Relaxed structures from a DFT study of Si substituting for Al at the coincidence interface of RuAl(110) with N-terminated TiN(111)

They can include metastable forms and reference structures, such as a clean host or a free molecule. Learned potentials proposed many of the starting structures, and made any amorphous part.

A periodic cell (Al77N84Ru78SiTi63), relaxed in r2SCAN with the first 68 atoms held:
303
Lattice="-2.9827 8.4365 0 -17.8964 -4.2182 0 0.0428 -0.6317 20.9972" pbc="T T T"
Ti -6.276 -0.769 17.341
Ti -1.321 0.802 17.264
Ti -15.205 1.019 17.34
Ti -4.257 1.421 17.283
Ti -18.213 1.636 17.342
Ti -11.225 5.445 17.327
Ti -3.301 6.458 17.33
Ti -16.229 -4.036 17.393
Ti -11.24 -2.417 17.398
Ti -17.233 -1.185 17.447
Ti -9.238 -0.168 17.371
Ti -12.188 0.432 17.402
Ti -7.21 2.055 17.411
Ti -16.2 3.789 17.416
Ti -5.223 4.242 17.444
Ti -8.235 4.855 17.353
Ti -6.272 7.06 17.384
Ti -14.247 -1.791 17.511
Ti -10.185 2.658 17.452
Ti -13.209 3.204 17.458
Ti -2.273 3.633 17.485
N -17.883 -4.485 18.329
N -19.894 1.172 18.316
N -3.921 3.05 18.325
N -17.866 3.3 18.32
N -6.909 3.782 18.322
N -18.877 -1.853 18.401
N -2.942 0.342 18.428
N -14.887 2.618 18.404
N -9.933 4.431 18.433
N -4.916 5.973 18.383
N -15.898 -2.361 18.492
N -10.828 -0.698 18.526
N -16.986 0.495 18.493
N -5.899 0.877 18.505
N -8.864 1.602 18.53
N -11.845 2.06 18.506
N -12.892 4.904 18.521
N -12.853 -2.908 18.565
N -7.933 -1.406 18.616
N -13.88 -0.031 18.613
N -7.905 6.545 18.618
Ru -12.301 -0.96 19.931
Ru -15.267 -0.964 19.99
Ru -9.402 -0.799 20.03
Ru -6.415 -0.804 19.986
Al -1.974 1.276 20.005
Ru -18.279 -0.886 20.083
Ru -3.489 -0.833 20.1
Al -13.861 1.266 20.127
Ru -9.4 3.31 20.069
Ru -12.399 3.364 20.076
Al -10.833 5.459 20.068
Al -16.813 -3.007 20.161
Al -10.811 -3.02 20.215
Al -19.839 1.221 20.199
Al -16.813 1.253 20.227
Al -10.934 1.277 20.153
Al -7.927 1.266 20.227
Al -4.974 1.277 20.187
Ru -18.278 3.332 20.22
Ru -3.528 3.348 20.229
Ru -15.349 3.351 20.187
Ru -6.46 3.392 20.171
Al -7.901 5.463 20.235
Al -4.966 5.511 20.235
Ru -3.383 7.598 20.181
Al -13.825 -3.034 20.267
Ru -18.413 -2.357 1.168
Ru -15.413 -2.359 1.22
Ru -12.384 -2.335 1.23
Al -16.877 -0.254 1.245
Al -13.911 -0.26 1.247
Ru -15.366 1.833 1.182
Ru -12.414 1.832 1.158
Ru -9.449 1.834 1.208
Ru -18.373 1.865 1.206
Ru -6.461 1.864 1.22
Ru -3.458 1.893 1.181
Al -13.865 3.971 1.245
Al -10.922 3.965 1.207
Ru -12.387 6.112 1.187
Ru -9.463 6.096 1.155
Ru -6.481 6.094 1.247
Ru -3.481 6.081 1.212
Al -10.931 -0.245 1.263
Al -7.916 -0.24 1.28
Al -4.968 -0.231 1.272
Al -2.029 -0.24 1.26
Al -19.904 3.97 1.306
Al -16.865 3.973 1.319
Al -7.98 3.972 1.276
Al -4.991 3.985 1.347
Al -1.935 3.984 1.267
Al -16.913 -2.357 3.332
Al -10.908 -2.36 3.345
Ru -15.408 -0.253 3.339
Ru -12.414 -0.254 3.345
Al -19.874 1.871 3.34
Al -16.885 1.867 3.328
Al -13.904 1.856 3.321
Al -10.939 1.856 3.329
Al -7.94 1.861 3.343
Al -4.949 1.871 3.341
Al -1.993 1.869 3.328
Ru -12.408 3.964 3.321
Ru -9.452 3.967 3.332
Al -10.921 6.079 3.327
Al -7.973 6.079 3.332
Al -4.965 6.082 3.346
Al -13.903 -2.359 3.351
Ru -9.432 -0.25 3.362
Ru -18.381 -0.245 3.354
Ru -6.45 -0.243 3.354
Ru -3.481 -0.239 3.357
Ru -18.387 3.982 3.367
Ru -15.377 3.973 3.351
Ru -6.47 3.97 3.377
Ru -3.46 3.973 3.37
Ru -3.491 8.198 3.357
Ru -18.406 -2.352 5.444
Ru -9.434 -2.362 5.443
Al -13.914 -0.231 5.437
Ru -12.433 1.864 5.437
Ru -9.426 1.863 5.427
Al -16.873 3.953 5.445
Ru -9.444 6.078 5.449
Ru -6.464 6.084 5.442
Ru -15.376 -2.356 5.475
Ru -12.434 -2.364 5.493
Al -16.898 -0.25 5.475
Al -10.935 -0.252 5.462
Al -7.923 -0.246 5.473
Al -4.972 -0.244 5.475
Al -2.006 -0.243 5.463
Ru -18.384 1.866 5.463
Ru -15.406 1.862 5.452
Ru -6.441 1.867 5.47
Ru -3.483 1.871 5.481
Al -19.878 3.981 5.46
Al -13.904 3.971 5.471
Al -10.944 3.966 5.462
Al -7.955 3.972 5.461
Al -4.953 3.979 5.475
Al -1.987 3.977 5.481
Ru -3.472 6.086 5.456
Al -16.957 -2.353 7.484
Al -10.853 -2.363 7.546
Si -13.899 -2.347 7.466
Al -10.909 1.842 7.455
Al -16.908 1.871 7.55
Al -13.964 1.852 7.534
Al -7.913 1.864 7.526
Al -10.926 6.065 7.529
Al -7.978 6.075 7.523
Al -4.957 6.079 7.535
Ru -15.391 -0.284 7.59
Ru -12.442 -0.289 7.591
Ru -9.42 -0.255 7.56
Ru -6.43 -0.261 7.646
Ru -3.503 -0.277 7.615
Ru -0.518 -0.269 7.568
Ru -18.415 -0.213 7.62
Al -19.868 1.884 7.552
Al -4.968 1.87 7.593
Al -2.02 1.863 7.555
Ru -12.441 3.937 7.619
Ru -18.343 4.018 7.574
Ru -15.403 4.007 7.62
Ru -9.435 3.969 7.583
Ru -6.441 4.002 7.593
Ru -3.471 4.003 7.644
Ru -12.532 -2.402 9.536
Ru -15.438 -2.348 9.534
Al -19.906 4.02 9.523
Ru -18.387 -2.376 9.615
Al -16.921 -0.275 9.57
Al -10.9 -0.32 9.57
Al -7.949 -0.258 9.564
Al -13.91 -0.201 9.62
Al -2.051 -0.215 9.579
Ru -9.391 1.811 9.627
Ru -12.322 1.852 9.563
Al -10.878 3.928 9.611
Al -7.922 3.934 9.571
Al -4.908 3.926 9.643
Ru -9.383 -2.401 9.697
Al -5.014 -0.256 9.726
Ru -3.444 1.838 9.72
Ru -15.467 1.872 9.706
Ru -6.442 1.895 9.725
Al -1.978 3.931 9.674
Al -16.933 3.964 9.658
Ru -18.48 1.95 9.792
Al -13.888 3.942 9.791
Ru -9.433 6.008 9.809
Ru -6.442 6.001 9.765
Ru -3.543 6.163 9.861
N -7.936 -1.336 11.182
N -0.003 -0.313 11.226
N -1.962 5.24 11.181
N -7.912 6.615 11.179
N -2.948 0.302 11.274
N -16.743 0.493 11.3
N -3.995 3.147 11.29
N -17.841 3.342 11.309
N -6.978 3.606 11.265
N -9.945 4.332 11.289
N -5.013 5.907 11.267
N -12.859 -2.961 11.438
N -18.847 -1.622 11.39
N -10.913 -0.755 11.427
N -5.91 0.777 11.364
N -14.861 2.842 11.391
N -12.905 4.867 11.37
N -15.857 -2.31 11.454
N -13.843 -0.18 11.492
N -8.93 1.427 11.474
N -11.921 2.163 11.467
Ti -13.566 1.579 12.313
Ti -2.629 2.004 12.336
Ti -5.655 2.55 12.344
Ti -19.489 2.783 12.291
Ti -14.519 -3.408 12.398
Ti -17.526 -2.797 12.372
Ti -9.571 -1.851 12.415
Ti -12.534 -1.258 12.45
Ti -7.606 0.352 12.442
Ti -10.617 0.972 12.352
Ti -16.501 2.169 12.356
Ti -8.631 3.155 12.385
Ti -3.648 4.776 12.392
Ti -6.6 5.375 12.426
Ti -4.599 7.627 12.396
Ti -15.524 -0.65 12.458
Ti -4.616 -0.236 12.466
Ti -18.531 -0.029 12.456
Ti -11.586 3.79 12.514
Ti -14.52 4.404 12.535
Ti -9.566 5.978 12.455
N -1.31 0.847 13.636
N -18.19 1.665 13.63
N -2.293 3.661 13.646
N -5.277 4.232 13.636
N -3.286 6.458 13.605
N -6.274 7.038 13.64
N -16.219 -4.011 13.664
N -11.218 -2.377 13.748
N -14.205 -1.807 13.74
N -17.194 -1.176 13.688
N -6.276 -0.793 13.685
N -9.246 -0.187 13.719
N -12.22 0.428 13.739
N -15.199 1.047 13.697
N -4.283 1.444 13.655
N -7.259 2.024 13.68
N -10.236 2.629 13.715
N -13.21 3.227 13.742
N -16.202 3.841 13.73
N -8.25 4.837 13.65
N -11.226 5.466 13.694
Ti -17.864 -4.541 14.815
Ti -2.968 0.264 14.84
Ti -15.88 -2.306 14.93
Ti -18.874 -1.71 14.865
Ti -7.902 -1.324 14.909
Ti -10.86 -0.722 14.929
Ti -13.87 -0.131 14.935
Ti -16.868 0.495 14.898
Ti -5.945 0.88 14.888
Ti -19.863 1.121 14.858
Ti -8.911 1.499 14.929
Ti -11.9 2.099 14.937
Ti -14.86 2.7 14.928
Ti -3.94 3.113 14.857
Ti -17.855 3.295 14.863
Ti -6.927 3.711 14.869
Ti -9.893 4.329 14.908
Ti -4.979 5.931 14.865
Ti -7.936 6.532 14.887
Ti -12.89 -2.904 14.976
Ti -12.873 4.943 14.956
N -1.641 -0.851 16.046
N -14.532 -3.433 16.126
N -17.535 -2.849 16.06
N -4.615 -0.257 16.103
N -18.536 -0.058 16.099
N -7.59 0.372 16.145
N -13.546 1.546 16.148
N -2.63 1.98 16.052
N -16.54 2.165 16.105
N -5.604 2.581 16.08
N -19.528 2.795 16.051
N -8.58 3.185 16.116
N -11.556 3.764 16.14
N -3.619 4.779 16.056
N -6.592 5.397 16.079
N -9.564 6.002 16.112
N -9.566 -1.829 16.155
N -12.554 -1.248 16.189
N -15.545 -0.675 16.165
N -10.563 0.977 16.159
N -14.528 4.362 16.157

A periodic cell (Al77N84Ru78SiTi63), relaxed in r2SCAN with the first 68 atoms held:
303
Lattice="-2.9827 8.4365 0 -17.8964 -4.2182 0 0.0428 -0.6317 20.9972" pbc="T T T"
Ti -6.276 -0.769 17.341
Ti -1.321 0.802 17.264
Ti -15.205 1.019 17.34
Ti -4.257 1.421 17.283
Ti -18.213 1.636 17.342
Ti -11.225 5.445 17.327
Ti -3.301 6.458 17.33
Ti -16.229 -4.036 17.393
Ti -11.24 -2.417 17.398
Ti -17.233 -1.185 17.447
Ti -9.238 -0.168 17.371
Ti -12.188 0.432 17.402
Ti -7.21 2.055 17.411
Ti -16.2 3.789 17.416
Ti -5.223 4.242 17.444
Ti -8.235 4.855 17.353
Ti -6.272 7.06 17.384
Ti -14.247 -1.791 17.511
Ti -10.185 2.658 17.452
Ti -13.209 3.204 17.458
Ti -2.273 3.633 17.485
N -17.883 -4.485 18.329
N -19.894 1.172 18.316
N -3.921 3.05 18.325
N -17.866 3.3 18.32
N -6.909 3.782 18.322
N -18.877 -1.853 18.401
N -2.942 0.342 18.428
N -14.887 2.618 18.404
N -9.933 4.431 18.433
N -4.916 5.973 18.383
N -15.898 -2.361 18.492
N -10.828 -0.698 18.526
N -16.986 0.495 18.493
N -5.899 0.877 18.505
N -8.864 1.602 18.53
N -11.845 2.06 18.506
N -12.892 4.904 18.521
N -12.853 -2.908 18.565
N -7.933 -1.406 18.616
N -13.88 -0.031 18.613
N -7.905 6.545 18.618
Ru -12.301 -0.96 19.931
Ru -15.267 -0.964 19.99
Ru -9.402 -0.799 20.03
Ru -6.415 -0.804 19.986
Al -1.974 1.276 20.005
Ru -18.279 -0.886 20.083
Ru -3.489 -0.833 20.1
Al -13.861 1.266 20.127
Ru -9.4 3.31 20.069
Ru -12.399 3.364 20.076
Al -10.833 5.459 20.068
Al -16.813 -3.007 20.161
Al -10.811 -3.02 20.215
Al -19.839 1.221 20.199
Al -16.813 1.253 20.227
Al -10.934 1.277 20.153
Al -7.927 1.266 20.227
Al -4.974 1.277 20.187
Ru -18.278 3.332 20.22
Ru -3.528 3.348 20.229
Ru -15.349 3.351 20.187
Ru -6.46 3.392 20.171
Al -7.901 5.463 20.235
Al -4.966 5.511 20.235
Ru -3.383 7.598 20.181
Al -13.825 -3.034 20.267
Ru -18.411 -2.358 1.168
Ru -15.411 -2.361 1.219
Ru -12.382 -2.335 1.229
Al -16.874 -0.256 1.247
Al -13.91 -0.261 1.245
Ru -15.364 1.832 1.183
Ru -12.412 1.832 1.159
Ru -9.448 1.833 1.209
Ru -18.371 1.864 1.207
Ru -6.459 1.862 1.22
Ru -3.456 1.892 1.181
Al -13.866 3.97 1.245
Al -10.919 3.964 1.207
Ru -12.385 6.111 1.185
Ru -9.461 6.094 1.155
Ru -6.478 6.092 1.247
Ru -3.479 6.08 1.212
Al -10.93 -0.246 1.265
Al -7.912 -0.242 1.276
Al -4.967 -0.232 1.273
Al -2.027 -0.241 1.26
Al -19.9 3.968 1.308
Al -16.862 3.971 1.319
Al -7.976 3.97 1.275
Al -4.989 3.984 1.348
Al -1.933 3.983 1.267
Al -16.915 -2.359 3.328
Al -13.898 -2.361 3.342
Al -10.897 -2.359 3.336
Ru -15.4 -0.252 3.342
Ru -12.417 -0.247 3.344
Al -19.87 1.868 3.342
Al -16.881 1.864 3.328
Al -13.896 1.856 3.328
Al -10.933 1.854 3.337
Al -7.941 1.859 3.349
Al -4.945 1.867 3.339
Al -1.988 1.865 3.33
Ru -12.406 3.958 3.32
Ru -9.445 3.961 3.33
Al -10.917 6.075 3.327
Al -7.969 6.077 3.332
Al -4.962 6.078 3.346
Ru -18.378 -0.248 3.354
Ru -9.422 -0.248 3.357
Ru -6.448 -0.247 3.355
Ru -3.476 -0.242 3.357
Ru -18.38 3.975 3.37
Ru -15.374 3.968 3.353
Ru -6.468 3.966 3.379
Ru -3.455 3.97 3.371
Ru -3.489 8.194 3.357
Ru -18.403 -2.356 5.45
Ru -15.397 -2.362 5.433
Ru -12.394 -2.367 5.446
Ru -9.423 -2.366 5.447
Al -10.921 -0.271 5.433
Ru -15.395 1.859 5.447
Al -10.935 3.981 5.436
Ru -6.46 6.077 5.443
Al -16.895 -0.251 5.476
Al -13.901 -0.252 5.463
Al -7.922 -0.247 5.472
Al -4.966 -0.248 5.473
Al -2.003 -0.248 5.465
Ru -18.377 1.863 5.461
Ru -12.395 1.859 5.476
Ru -9.448 1.861 5.47
Ru -6.438 1.862 5.464
Ru -3.479 1.866 5.481
Al -19.88 3.973 5.46
Al -16.863 3.969 5.474
Al -13.888 3.96 5.471
Al -7.956 3.964 5.463
Al -4.949 3.973 5.474
Al -1.982 3.974 5.482
Ru -9.436 6.073 5.452
Ru -3.469 6.08 5.457
Si -10.892 1.842 7.431
Al -16.916 -2.36 7.486
Al -10.867 -2.367 7.537
Al -13.872 -2.347 7.492
Ru -9.431 -0.225 7.55
Al -13.976 1.849 7.542
Al -7.875 1.857 7.524
Al -10.919 6.059 7.526
Al -7.979 6.059 7.523
Al -4.954 6.075 7.537
Ru -15.402 -0.254 7.598
Ru -6.427 -0.271 7.643
Ru -3.502 -0.285 7.616
Ru -0.518 -0.272 7.572
Ru -18.413 -0.222 7.622
Ru -12.375 -0.211 7.584
Al -19.868 1.872 7.554
Al -16.903 1.868 7.552
Al -4.964 1.863 7.591
Al -2.018 1.858 7.556
Ru -12.4 3.904 7.608
Ru -9.455 3.921 7.58
Ru -18.365 3.975 7.582
Ru -15.361 3.975 7.632
Ru -6.44 3.997 7.59
Ru -3.47 3.997 7.644
Ru -12.257 1.855 9.512
Al -19.907 4.015 9.529
Ru -18.387 -2.378 9.613
Ru -12.458 -2.395 9.61
Ru -15.452 -2.349 9.579
Al -16.923 -0.277 9.572
Al -10.873 -0.349 9.584
Al -7.947 -0.265 9.556
Al -13.881 -0.229 9.598
Al -2.051 -0.22 9.582
Ru -9.403 1.803 9.584
Al -10.869 3.944 9.638
Al -7.922 3.926 9.564
Al -4.908 3.921 9.642
Al -16.922 3.987 9.634
Ru -9.373 -2.411 9.675
Al -5.01 -0.26 9.726
Ru -3.443 1.834 9.72
Ru -15.463 1.866 9.716
Ru -6.442 1.888 9.724
Al -1.977 3.928 9.675
Ru -18.469 1.944 9.805
Al -13.857 3.912 9.785
Ru -9.422 6.002 9.805
Ru -6.442 5.992 9.765
Ru -3.541 6.157 9.863
N -7.942 -1.335 11.178
N -0.007 -0.315 11.228
N -1.964 5.239 11.182
N -7.911 6.617 11.18
N -2.95 0.301 11.276
N -16.751 0.495 11.299
N -3.999 3.145 11.289
N -17.84 3.347 11.302
N -6.979 3.607 11.261
N -9.942 4.339 11.301
N -5.015 5.907 11.267
N -18.853 -1.624 11.389
N -10.93 -0.756 11.436
N -5.913 0.777 11.364
N -11.926 2.16 11.448
N -14.857 2.839 11.393
N -12.893 4.863 11.36
N -12.87 -2.963 11.463
N -15.875 -2.311 11.474
N -13.848 -0.182 11.481
N -8.945 1.434 11.454
Ti -13.566 1.572 12.307
Ti -2.634 2.003 12.336
Ti -5.659 2.55 12.345
Ti -19.491 2.781 12.288
Ti -14.527 -3.412 12.4
Ti -17.539 -2.799 12.383
Ti -9.568 -1.851 12.408
Ti -7.615 0.357 12.432
Ti -10.622 0.972 12.351
Ti -16.505 2.174 12.351
Ti -8.634 3.151 12.378
Ti -3.653 4.776 12.393
Ti -6.603 5.377 12.427
Ti -4.603 7.626 12.398
Ti -12.544 -1.251 12.47
Ti -15.527 -0.647 12.457
Ti -4.62 -0.236 12.467
Ti -18.536 -0.029 12.456
Ti -11.586 3.785 12.517
Ti -14.519 4.406 12.524
Ti -9.567 5.981 12.457
N -1.315 0.847 13.639
N -18.192 1.665 13.629
N -2.296 3.661 13.646
N -5.279 4.232 13.636
N -8.253 4.838 13.649
N -3.288 6.457 13.606
N -6.277 7.038 13.641
N -16.223 -4.013 13.668
N -11.218 -2.379 13.749
N -14.21 -1.806 13.744
N -17.198 -1.174 13.691
N -6.28 -0.789 13.683
N -9.249 -0.186 13.713
N -12.224 0.432 13.738
N -15.201 1.048 13.696
N -4.286 1.445 13.655
N -7.264 2.025 13.676
N -10.238 2.628 13.712
N -13.211 3.227 13.74
N -16.201 3.839 13.733
N -11.229 5.467 13.692
Ti -17.866 -4.543 14.817
Ti -2.97 0.265 14.841
Ti -15.882 -2.305 14.933
Ti -18.879 -1.709 14.867
Ti -7.906 -1.323 14.906
Ti -10.862 -0.722 14.929
Ti -13.875 -0.129 14.938
Ti -16.87 0.496 14.897
Ti -5.949 0.88 14.887
Ti -19.865 1.121 14.858
Ti -8.914 1.501 14.924
Ti -11.902 2.097 14.938
Ti -14.859 2.7 14.926
Ti -3.943 3.113 14.857
Ti -17.858 3.295 14.863
Ti -6.93 3.711 14.868
Ti -9.896 4.33 14.908
Ti -4.981 5.93 14.866
Ti -7.939 6.533 14.888
Ti -12.892 -2.905 14.978
Ti -12.875 4.945 14.954
N -1.643 -0.851 16.046
N -14.534 -3.433 16.127
N -17.537 -2.849 16.061
N -4.617 -0.256 16.103
N -18.538 -0.058 16.099
N -7.592 0.372 16.144
N -13.547 1.547 16.149
N -2.632 1.98 16.052
N -16.541 2.166 16.105
N -5.606 2.581 16.08
N -19.529 2.795 16.052
N -8.582 3.185 16.115
N -11.557 3.765 16.139
N -3.621 4.779 16.056
N -6.594 5.397 16.079
N -9.566 6.003 16.111
N -9.567 -1.828 16.154
N -12.555 -1.248 16.189
N -15.547 -0.674 16.167
N -10.564 0.977 16.159
N -14.529 4.362 16.156

A periodic cell (Al77N84Ru78SiTi63), relaxed in r2SCAN with the first 68 atoms held:
303
Lattice="-2.9827 8.4365 0 -17.8964 -4.2182 0 0.0428 -0.6317 20.9972" pbc="T T T"
Ti -6.276 -0.769 17.341
Ti -1.321 0.802 17.264
Ti -15.205 1.019 17.34
Ti -4.257 1.421 17.283
Ti -18.213 1.636 17.342
Ti -11.225 5.445 17.327
Ti -3.301 6.458 17.33
Ti -16.229 -4.036 17.393
Ti -11.24 -2.417 17.398
Ti -17.233 -1.185 17.447
Ti -9.238 -0.168 17.371
Ti -12.188 0.432 17.402
Ti -7.21 2.055 17.411
Ti -16.2 3.789 17.416
Ti -5.223 4.242 17.444
Ti -8.235 4.855 17.353
Ti -6.272 7.06 17.384
Ti -14.247 -1.791 17.511
Ti -10.185 2.658 17.452
Ti -13.209 3.204 17.458
Ti -2.273 3.633 17.485
N -17.883 -4.485 18.329
N -19.894 1.172 18.316
N -3.921 3.05 18.325
N -17.866 3.3 18.32
N -6.909 3.782 18.322
N -18.877 -1.853 18.401
N -2.942 0.342 18.428
N -14.887 2.618 18.404
N -9.933 4.431 18.433
N -4.916 5.973 18.383
N -15.898 -2.361 18.492
N -10.828 -0.698 18.526
N -16.986 0.495 18.493
N -5.899 0.877 18.505
N -8.864 1.602 18.53
N -11.845 2.06 18.506
N -12.892 4.904 18.521
N -12.853 -2.908 18.565
N -7.933 -1.406 18.616
N -13.88 -0.031 18.613
N -7.905 6.545 18.618
Ru -12.301 -0.96 19.931
Ru -15.267 -0.964 19.99
Ru -9.402 -0.799 20.03
Ru -6.415 -0.804 19.986
Al -1.974 1.276 20.005
Ru -18.279 -0.886 20.083
Ru -3.489 -0.833 20.1
Al -13.861 1.266 20.127
Ru -9.4 3.31 20.069
Ru -12.399 3.364 20.076
Al -10.833 5.459 20.068
Al -16.813 -3.007 20.161
Al -10.811 -3.02 20.215
Al -19.839 1.221 20.199
Al -16.813 1.253 20.227
Al -10.934 1.277 20.153
Al -7.927 1.266 20.227
Al -4.974 1.277 20.187
Ru -18.278 3.332 20.22
Ru -3.528 3.348 20.229
Ru -15.349 3.351 20.187
Ru -6.46 3.392 20.171
Al -7.901 5.463 20.235
Al -4.966 5.511 20.235
Ru -3.383 7.598 20.181
Al -13.825 -3.034 20.267
Ru -18.413 -2.354 1.169
Ru -15.413 -2.356 1.221
Ru -12.385 -2.333 1.231
Al -16.877 -0.252 1.247
Al -13.91 -0.257 1.244
Ru -15.366 1.835 1.182
Ru -12.414 1.836 1.158
Ru -9.449 1.836 1.208
Ru -18.373 1.867 1.208
Ru -6.46 1.867 1.219
Ru -3.457 1.896 1.182
Al -13.867 3.974 1.247
Al -10.921 3.968 1.206
Ru -12.386 6.114 1.185
Ru -9.463 6.099 1.155
Ru -6.48 6.096 1.247
Ru -3.48 6.085 1.212
Al -10.933 -0.242 1.265
Al -7.915 -0.237 1.277
Al -4.966 -0.228 1.272
Al -2.029 -0.236 1.259
Al -19.902 3.974 1.308
Al -16.864 3.975 1.318
Al -7.979 3.975 1.275
Al -4.989 3.989 1.347
Al -1.936 3.987 1.266
Al -16.916 -2.351 3.339
Al -10.901 -2.354 3.337
Ru -15.401 -0.249 3.339
Ru -12.419 -0.246 3.345
Al -19.875 1.878 3.342
Al -16.886 1.869 3.328
Al -13.904 1.862 3.32
Al -10.937 1.861 3.328
Al -7.938 1.867 3.342
Al -4.949 1.877 3.338
Al -1.987 1.875 3.337
Ru -12.406 3.969 3.32
Ru -9.452 3.973 3.331
Al -10.92 6.085 3.328
Al -7.971 6.086 3.332
Al -4.964 6.088 3.345
Al -13.91 -2.355 3.352
Ru -18.384 -0.243 3.353
Ru -9.428 -0.244 3.359
Ru -6.449 -0.238 3.352
Ru -3.478 -0.231 3.358
Ru -18.382 3.987 3.369
Ru -15.381 3.975 3.354
Ru -6.469 3.976 3.376
Ru -3.458 3.98 3.371
Ru -3.493 8.209 3.357
Ru -12.404 -2.353 5.443
Ru -9.429 -2.355 5.446
Al -16.901 -0.214 5.448
Ru -12.434 1.869 5.431
Ru -9.422 1.873 5.425
Al -19.885 3.966 5.437
Ru -9.442 6.086 5.448
Ru -6.46 6.095 5.442
Ru -18.375 -2.339 5.497
Ru -15.436 -2.347 5.484
Al -13.921 -0.247 5.462
Al -10.927 -0.238 5.456
Al -7.919 -0.237 5.468
Al -4.97 -0.236 5.472
Al -2 -0.228 5.466
Ru -18.384 1.879 5.464
Ru -15.405 1.875 5.451
Ru -6.438 1.875 5.469
Ru -3.481 1.881 5.475
Al -16.877 3.989 5.476
Al -13.899 3.978 5.472
Al -10.943 3.972 5.462
Al -7.95 3.982 5.46
Al -4.954 3.987 5.473
Al -1.984 3.986 5.48
Ru -3.476 6.095 5.462
Al -10.885 -2.353 7.544
Si -16.932 -2.339 7.468
Al -13.852 -2.341 7.505
Al -13.962 1.854 7.532
Al -10.899 1.861 7.456
Al -7.908 1.874 7.524
Al -10.924 6.073 7.529
Al -7.974 6.084 7.522
Al -4.949 6.102 7.537
Ru -15.444 -0.269 7.588
Ru -6.426 -0.252 7.644
Ru -3.5 -0.269 7.612
Ru -18.402 -0.233 7.606
Ru -12.416 -0.231 7.588
Ru -9.41 -0.25 7.553
Ru -0.496 -0.211 7.566
Al -19.874 1.893 7.552
Al -16.921 1.889 7.553
Al -4.968 1.88 7.591
Al -2.057 1.878 7.55
Ru -12.435 3.949 7.621
Ru -18.401 4.026 7.578
Ru -15.381 3.979 7.631
Ru -9.428 3.98 7.582
Ru -6.437 4.014 7.592
Ru -3.472 4.019 7.643
Ru -15.52 -2.328 9.51
Ru -12.459 -2.376 9.63
Ru -18.372 -2.336 9.555
Al -10.879 -0.291 9.558
Al -16.939 -0.212 9.585
Al -13.918 -0.235 9.595
Al -7.944 -0.25 9.562
Al -2.042 -0.194 9.573
Ru -9.381 1.822 9.626
Ru -12.324 1.864 9.568
Al -10.874 3.933 9.609
Al -7.914 3.948 9.572
Al -4.911 3.936 9.646
Al -19.925 4.016 9.551
Al -16.939 4.019 9.637
Ru -9.374 -2.39 9.697
Al -5.012 -0.247 9.724
Ru -3.441 1.848 9.72
Ru -15.458 1.885 9.704
Ru -6.439 1.903 9.724
Al -1.981 3.952 9.666
Ru -18.483 1.968 9.783
Al -13.877 3.943 9.788
Ru -9.432 6.014 9.809
Ru -6.44 6.018 9.764
Ru -3.55 6.179 9.864
N -7.937 -1.337 11.177
N 0.002 -0.343 11.248
N -1.955 5.235 11.183
N -7.912 6.611 11.181
N -2.944 0.302 11.271
N -16.752 0.487 11.33
N -3.993 3.147 11.289
N -17.836 3.342 11.302
N -6.978 3.601 11.268
N -9.943 4.328 11.288
N -5.016 5.896 11.269
N -18.839 -1.635 11.367
N -10.93 -0.772 11.406
N -5.908 0.774 11.359
N -14.861 2.836 11.394
N -12.901 4.863 11.366
N -12.875 -2.972 11.472
N -15.859 -2.32 11.451
N -13.845 -0.184 11.477
N -8.932 1.421 11.474
N -11.921 2.153 11.471
Ti -10.619 0.961 12.348
Ti -13.568 1.571 12.313
Ti -2.62 2 12.334
Ti -5.652 2.546 12.343
Ti -19.479 2.768 12.294
Ti -14.528 -3.417 12.406
Ti -17.53 -2.806 12.358
Ti -9.569 -1.855 12.414
Ti -15.52 -0.657 12.45
Ti -7.606 0.349 12.443
Ti -16.501 2.17 12.363
Ti -8.631 3.149 12.384
Ti -3.647 4.771 12.391
Ti -6.601 5.37 12.426
Ti -4.598 7.62 12.394
Ti -12.541 -1.256 12.466
Ti -4.614 -0.239 12.465
Ti -18.522 -0.041 12.456
Ti -11.585 3.784 12.511
Ti -14.519 4.401 12.533
Ti -9.564 5.974 12.455
N -1.309 0.841 13.633
N -18.19 1.657 13.633
N -2.291 3.655 13.644
N -5.276 4.228 13.636
N -3.286 6.45 13.609
N -6.274 7.034 13.64
N -16.219 -4.017 13.667
N -11.217 -2.379 13.749
N -14.209 -1.809 13.744
N -17.194 -1.185 13.685
N -6.275 -0.795 13.683
N -9.249 -0.191 13.715
N -12.221 0.426 13.739
N -15.198 1.041 13.699
N -4.282 1.441 13.653
N -7.259 2.02 13.679
N -10.237 2.625 13.714
N -13.21 3.225 13.743
N -16.202 3.835 13.736
N -8.251 4.833 13.65
N -11.226 5.463 13.691
Ti -17.863 -4.545 14.814
Ti -2.969 0.261 14.84
Ti -15.882 -2.308 14.929
Ti -18.875 -1.716 14.864
Ti -7.903 -1.326 14.907
Ti -10.86 -0.724 14.928
Ti -13.873 -0.134 14.937
Ti -16.867 0.49 14.898
Ti -5.946 0.877 14.887
Ti -19.861 1.113 14.86
Ti -8.913 1.495 14.927
Ti -11.9 2.094 14.938
Ti -14.859 2.698 14.93
Ti -3.939 3.108 14.856
Ti -17.854 3.288 14.867
Ti -6.928 3.707 14.869
Ti -9.895 4.327 14.907
Ti -4.98 5.926 14.867
Ti -7.938 6.529 14.888
Ti -12.89 -2.908 14.98
Ti -12.873 4.942 14.954
N -1.641 -0.853 16.045
N -14.533 -3.436 16.128
N -17.535 -2.852 16.06
N -4.615 -0.258 16.102
N -18.536 -0.062 16.099
N -7.59 0.37 16.145
N -13.546 1.545 16.149
N -2.629 1.978 16.051
N -16.54 2.162 16.106
N -5.604 2.579 16.08
N -19.529 2.792 16.051
N -8.581 3.183 16.115
N -11.556 3.763 16.14
N -3.619 4.777 16.056
N -6.593 5.395 16.079
N -9.565 6 16.111
N -9.566 -1.83 16.154
N -12.554 -1.25 16.189
N -15.545 -0.678 16.167
N -10.564 0.975 16.159
N -14.527 4.36 16.157
